Relaxed surfaces of UCoSb2 (P4/nmm)

Miller indices refer to the conventional cell with roughly a = 4.3 Å, c = 9.3 Å. A slab's termination, or an adsorbate's site, needn't be the most stable one. Unless it was free, the lattice is the bulk crystal's, which may come from another functional.

A (001) slab (2 Co, 4 Sb and 2 U atoms, net moment 2.1 μB), relaxed in RPBE with the first 4 atoms held:
8
Lattice="4.3892 0 0 0 4.3892 0 0 0 22.095" pbc="T T F"
Sb 3.292 1.097 6.433
Sb 1.097 3.292 6.433
U 1.097 1.097 8.965
Sb 3.292 3.292 9.578
Co 3.292 1.097 11.12
Co 1.097 3.292 11.12
Sb 1.097 1.097 12.785
U 3.292 3.292 12.832

A (001) slab (2 Co, 4 Sb and 2 U atoms, net moment 2.1 μB), relaxed in RPBE with the first 4 atoms held:
8
Lattice="4.3892 0 0 0 4.3892 0 0 0 22.095" pbc="T T F"
U 3.292 3.292 6.783
Sb 1.097 1.097 6.867
Co 3.292 1.097 8.545
Co 1.097 3.292 8.545
Sb 3.292 3.292 10.099
U 1.097 1.097 10.597
Sb 3.292 1.097 13.153
Sb 1.097 3.292 13.153

A (001) slab with H added as an adsorbate (4 Co, 1 H, 8 Sb and 4 U atoms, net moment 4.4 μB), relaxed in RPBE with the first 8 atoms held:
17
Lattice="4.3892 4.3892 0 -4.3892 4.3892 0 0 0 22.095" pbc="T T F"
U -1.097 3.292 6.783
U 3.292 3.292 6.783
Sb 1.097 1.097 6.867
Sb 1.097 5.487 6.867
Co -1.097 1.097 8.545
Co -3.292 3.292 8.545
Co 1.097 3.292 8.545
Co -1.097 5.487 8.545
Sb -1.097 3.298 10.088
Sb -1.097 7.675 10.088
U 1.074 1.097 10.636
U 1.12 5.487 10.635
Sb -1.097 5.487 13.046
Sb -3.292 3.292 13.144
Sb 1.097 3.292 13.144
Sb -1.098 1.097 13.183
H -1.104 5.487 14.766

A (001) slab with H added as an adsorbate (4 Co, 1 H, 8 Sb and 4 U atoms, net moment 3.8 μB), relaxed in RPBE with the first 8 atoms held:
17
Lattice="4.3892 4.3892 0 -4.3892 4.3892 0 0 0 22.095" pbc="T T F"
Sb -1.097 1.097 6.433
Sb -3.292 3.292 6.433
Sb 1.097 3.292 6.433
Sb -1.097 5.487 6.433
U 1.097 1.097 8.965
U 1.097 5.487 8.965
Sb -1.097 3.292 9.578
Sb 3.292 3.292 9.578
Co -1.097 1.117 11.092
Co -3.272 3.292 11.092
Co 1.077 3.292 11.092
Co -1.097 5.467 11.092
Sb 1.098 1.098 12.661
Sb 1.098 5.486 12.661
U -1.097 3.292 12.875
U 3.292 3.292 13.005
H -1.088 7.681 15.071

A (001) slab with CO added as an adsorbate (1 C, 4 Co, 1 O, 8 Sb and 4 U atoms, net moment 4.7 μB), relaxed in RPBE with the first 8 atoms held:
18
Lattice="4.3892 4.3892 0 -4.3892 4.3892 0 0 0 22.095" pbc="T T F"
Sb -1.097 1.097 6.433
Sb -3.292 3.292 6.433
Sb 1.097 3.292 6.433
Sb -1.097 5.487 6.433
U 1.097 1.097 8.965
U 1.097 5.487 8.965
Sb -1.097 3.292 9.578
Sb 3.292 3.292 9.578
Co -3.283 3.292 11.101
Co 1.092 3.292 11.103
Co -1.107 5.48 11.103
Co 3.283 5.493 11.103
Sb 1.09 1.094 12.71
Sb 1.09 5.489 12.71
U -1.1 3.292 12.886
U 3.281 3.292 12.917
C 3.146 3.292 15.365
O 3.087 3.292 16.527
